Relaxed surfaces of CsClF2 (R-3m)

Miller indices refer to the conventional cell with roughly a = 5.5 Å, c = 9.6 Å. A slab's termination, or an adsorbate's site, needn't be the most stable one. Unless it was free, the lattice is the bulk crystal's, which may come from another functional.

A (11-20) slab (6 Cl, 6 Cs and 12 F atoms), relaxed in r2SCAN+rVV10:
24
Lattice="4.5356 0 0 2.4876 6.7999 0 0 0 30.0414" pbc="T T F"
Cl 3.512 3.4 8.137
F 2.276 1.993 8.163
F 4.747 4.807 8.163
Cs 0 0 8.27
F 3.621 1.282 10.947
Cs 1.244 3.4 10.867
F 3.402 5.518 10.947
Cl 2.268 0 10.952
F 2.17 2.105 13.633
Cl 3.512 3.4 13.633
F 4.853 4.695 13.633
Cs 0 0 13.682
Cl 2.268 0 16.409
F 3.609 1.295 16.408
Cs 1.244 3.4 16.359
F 3.414 5.505 16.408
F 2.159 2.118 19.095
Cl 3.512 3.4 19.09
F 4.865 4.682 19.095
Cs 0 0 19.174
Cs 1.244 3.4 21.772
Cl 2.268 0 21.905
F 3.503 1.407 21.878
F 3.52 5.393 21.878

A (11-26) slab (8 Cl, 8 Cs and 16 F atoms), relaxed in r2SCAN+rVV10:
32
Lattice="7.1017 0 0 2.8968 8.4796 0 0 0 29.3802" pbc="T T F"
F 9.086 7.781 8.355
F 5.805 4.555 9.668
Cs 4.579 7.31 9.77
Cl 8.091 7.398 9.79
F 2.611 1.44 10.94
Cl 4.887 4.131 11.191
Cs 8.436 4.248 11.245
F 7.031 6.97 11.384
F 2.887 6.683 12.41
Cl 1.849 0.99 12.568
Cs 5.4 0.965 12.602
F 3.952 3.713 12.791
F 7.006 3.465 13.788
Cs 5.543 6.249 13.975
Cl 9.11 6.269 13.998
F 1.075 0.538 14.209
F 4.157 0.295 15.172
Cl 6.121 3.044 15.382
Cs 2.586 3.065 15.405
F 8.224 5.848 15.592
F 4.177 5.601 16.589
Cl 6.28 8.324 16.813
Cs 9.831 8.348 16.778
F 5.242 2.631 16.97
F 1.098 2.343 17.996
Cs 6.794 5.065 18.135
Cl 3.242 5.182 18.189
F 5.518 7.873 18.44
Cl 7.14 1.915 19.59
Cs 3.55 2.003 19.61
F 2.324 4.758 19.712
F 6.145 1.532 21.025

A (12-32) slab (7 Cl, 7 Cs and 14 F atoms), relaxed in r2SCAN+rVV10:
28
Lattice="7.2406 0 0 1.5583 6.9286 0 0 0 27.7407" pbc="T T F"
F 2.836 0.821 8.222
Cl 4.464 1.439 8.809
Cs 5.204 4.914 8.94
F 6.115 2.081 9.466
F 7.902 5.434 9.887
Cs 1.549 2.503 10.514
Cl 2.306 6 10.5
F 3.988 6.559 11.151
F 4.274 3.455 11.565
Cs 5.186 0.492 12.157
Cl 5.961 3.937 12.221
F 7.635 4.416 12.864
F 0.656 1.277 13.234
Cl 2.337 1.773 13.87
Cs 3.117 5.237 13.87
F 4.019 2.269 14.507
F 5.839 6.059 14.877
Cl 7.513 6.538 15.52
Cs 6.729 3.054 15.584
F 0.4 0.091 16.176
F 2.245 3.916 16.59
Cs 3.126 1.043 17.227
Cl 3.927 4.475 17.241
F 5.572 5.041 17.854
F 5.8 1.465 18.275
Cs 8.27 5.56 18.8
Cl 7.451 2.107 18.932
F 1.839 2.725 19.519

A (21-31) slab (14 Cl, 14 Cs and 28 F atoms), relaxed in r2SCAN+rVV10:
56
Lattice="9.0713 0 0 -0.8043 10.5595 0 0 0 28.6964" pbc="T T F"
F 2.274 4.015 8.311
Cl 4.146 4.002 8.258
F 6.015 4.029 8.29
Cs 7.009 6.635 9.14
Cs 2.504 6.776 9.19
F 0.155 8.538 9.598
F 4.765 8.512 9.591
Cl 6.032 9.872 9.94
Cl 1.441 9.878 9.957
F 8.079 0.618 10.339
F 3.518 0.592 10.364
Cs 1.259 2.551 10.742
Cs 5.756 2.501 10.867
F 7.979 4.588 11.239
F 3.369 4.635 11.431
Cl 0.231 5.838 11.67
Cl 4.743 5.841 11.721
F 6.126 7.071 12.02
F 1.547 7.086 12.078
Cs 3.749 9.166 12.568
Cs 8.267 9.165 12.569
F 2.154 0.633 13.149
F 6.716 0.617 13.187
Cl 3.489 1.878 13.489
Cl 8.058 1.879 13.486
F 0.324 3.141 13.785
F 4.838 3.13 13.831
Cs 7.031 5.152 14.318
Cs 2.48 5.157 14.378
F 0.115 7.168 14.911
F 4.673 7.179 14.866
Cl 1.453 8.429 15.211
Cl 6.022 8.43 15.207
F 2.795 9.692 15.509
F 7.357 9.676 15.547
Cs 1.244 1.143 16.128
Cs 5.762 1.143 16.128
F 7.964 3.222 16.619
F 3.385 3.238 16.676
Cl 0.208 4.47 17.027
Cl 4.768 4.467 16.975
F 6.142 5.674 17.266
F 1.531 5.72 17.458
Cs 3.755 7.808 17.829
Cs 8.252 7.758 17.955
F 5.993 9.717 18.332
F 1.432 9.691 18.357
Cl 8.07 0.431 18.739
Cl 3.479 0.437 18.756
F 0.284 1.771 19.099
F 4.746 1.797 19.105
Cs 7.007 3.532 19.506
Cs 2.502 3.674 19.556
F 3.496 6.28 20.406
Cl 5.364 6.307 20.439
F 7.237 6.293 20.385

A (10-14) slab (7 Cl, 7 Cs and 14 F atoms), relaxed in r2SCAN+rVV10:
28
Lattice="5.4646 0 0 0 7.1017 0 0 0 32.7239" pbc="T T F"
F 0 0.988 8.369
Cs 0 5.496 9.841
Cl 0 1.981 9.86
F 2.732 4.415 10.346
F 0 3.035 11.507
Cs 2.732 1.694 12.032
Cl 2.732 5.233 12.024
F 0 0.023 12.538
F 2.732 6.045 13.691
Cl 0 0.903 14.176
Cs 0 4.467 14.193
F 2.732 2.995 14.697
F 0 1.787 15.828
Cs 2.732 0.281 16.362
Cl 2.732 3.832 16.362
F 0 5.876 16.896
F 2.732 4.668 18.027
Cs 0 3.196 18.531
Cl 0 6.76 18.548
F 2.732 1.618 19.033
F 0 0.538 20.186
Cl 2.732 2.43 20.7
Cs 2.732 5.97 20.692
F 0 4.628 21.217
F 2.732 3.248 22.378
Cs 0 2.167 22.883
Cl 0 5.682 22.864
F 0 6.675 24.355

A (13-44) slab (9 Cl, 9 Cs and 18 F atoms), relaxed in r2SCAN+rVV10:
36
Lattice="7.1017 0 0 2.6161 10.2619 0 0 0 27.396" pbc="T T F"
F 4.125 7.945 8.248
Cl 5.075 6.586 9.049
Cs 8.637 6.626 9.164
F 5.538 0.969 9.409
F 6.051 5.229 9.917
Cl 9.049 9.89 10.231
Cs 5.483 9.858 10.266
F 2.538 4.282 10.534
F 2.878 8.468 11.126
Cl 3.442 2.899 11.378
Cs 6.973 2.917 11.393
F 6.95 7.63 11.664
F 4.338 1.505 12.257
Cs 4.244 6.191 12.515
Cl 7.783 6.216 12.555
F 1.379 0.633 12.816
F 1.512 4.806 13.441
Cl 4.859 9.496 13.698
Cs 8.41 9.496 13.698
F 5.59 3.924 13.955
F 5.723 8.097 14.58
Cl 6.42 2.513 14.841
Cs 2.858 2.539 14.881
F 2.764 7.224 15.139
F 7.253 1.1 15.732
Cl 3.66 5.831 16.018
Cs 7.23 5.813 16.003
F 4.224 0.262 16.27
F 4.564 4.448 16.862
Cs 4.235 9.134 17.13
Cl 7.771 9.102 17.164
F 1.051 3.501 17.479
F 8.665 7.761 17.987
Cs 5.566 2.104 18.232
Cl 2.027 2.143 18.347
F 2.977 0.784 19.148

A (10-11) slab (8 Cl, 8 Cs and 16 F atoms), relaxed in r2SCAN+rVV10:
32
Lattice="4.5356 0 0 2.4876 8.7235 0 0 0 33.4183" pbc="T T F"
F 3.687 1.367 8.548
Cl 4.17 3.174 8.494
F 4.639 4.984 8.542
Cs 1.388 0.929 10.283
Cs 2.362 5.299 10.311
F 4.657 6.978 11.601
F 3.392 2.561 11.7
Cl 6.018 7.966 12.436
Cl 4.738 3.578 12.463
F 1.556 4.606 13.249
F 0.338 0.224 13.254
Cs 2.485 1.88 14.59
Cs 3.734 6.231 14.568
F 4.666 3.524 15.902
F 5.9 7.871 15.888
Cl 0.215 0.157 16.702
Cl 1.468 4.537 16.716
F 1.553 1.17 17.517
F 2.807 5.546 17.53
Cs 3.734 2.813 18.828
Cs 4.973 7.186 18.85
F 0.128 0.087 20.169
F 1.346 4.47 20.165
Cl 1.481 1.115 20.955
Cl 2.688 5.451 20.983
F 2.827 2.132 21.718
F 4.049 6.439 21.818
Cs 4.83 3.764 23.136
Cs 6.344 8.119 23.108
Cl 2.049 1.52 24.924
F 2.532 3.327 24.87
F 4.068 8.433 24.876

A (13-41) slab (16 Cl, 16 Cs and 32 F atoms), relaxed in r2SCAN+rVV10 with the first 22 atoms held:
64
Lattice="8.9607 0 0 -0.8142 14.4584 0 0 0 26.787" pbc="T T F"
F 1.826 2.565 11.69
F 1.419 9.794 11.69
Cs 2.925 5.352 12.093
Cs 2.518 12.581 12.093
F 4.432 0.909 12.495
F 4.024 8.138 12.495
Cl 5.11 2.629 12.743
Cl 4.703 9.858 12.743
F 5.788 4.349 12.991
F 5.381 11.578 12.991
Cs 6.887 7.135 13.393
Cs 6.48 14.365 13.393
F 8.394 2.693 13.796
F 7.986 9.922 13.796
Cl 0.111 4.413 14.044
Cl -0.296 11.642 14.044
F 0.79 6.133 14.292
F 0.383 13.362 14.292
Cs 2.296 1.69 14.694
Cs 1.889 8.919 14.694
F 3.395 4.477 15.097
F 2.988 11.706 15.097
Cs 0.083 0.102 8.336
F 1.08 2.722 8.601
F 0.756 10.184 8.589
Cl 1.77 4.529 8.837
Cl 1.368 11.886 8.79
F 1.968 13.685 9.041
F 2.424 6.186 9.123
Cs 3.4 8.956 9.531
Cs 3.919 1.879 9.568
F 5.189 4.521 9.929
F 4.775 11.741 9.898
Cl 5.345 13.474 9.993
F 6.777 0.832 10.1
Cl 5.725 6.307 10.124
F 6.241 8.083 10.37
Cs 7.957 3.638 10.785
Cs 7.583 10.687 10.808
F -0.381 13.599 11.213
F 0.076 6.33 11.343
Cl 1.132 0.857 11.469
Cl 0.729 8.03 11.495
Cl 4.089 6.185 15.318
Cl 3.678 13.47 15.292
F 5.145 0.712 15.444
F 4.788 7.901 15.574
Cs 6.225 3.403 16.002
Cs 5.785 10.813 15.979
F 7.127 13.416 16.417
Cl 8.457 0.734 16.663
F 7.405 6.21 16.687
Cl 8.022 8.026 16.794
F 0.032 2.521 16.858
F -0.368 9.759 16.889
Cs 1.303 5.163 17.219
Cs 1.007 12.544 17.256
F 2.798 0.856 17.664
F 2.439 7.815 17.746
Cl 3.451 2.512 17.95
Cl 3.039 9.614 17.997
F 4.141 4.319 18.186
F 3.651 11.316 18.198
Cs 5.138 6.939 18.451
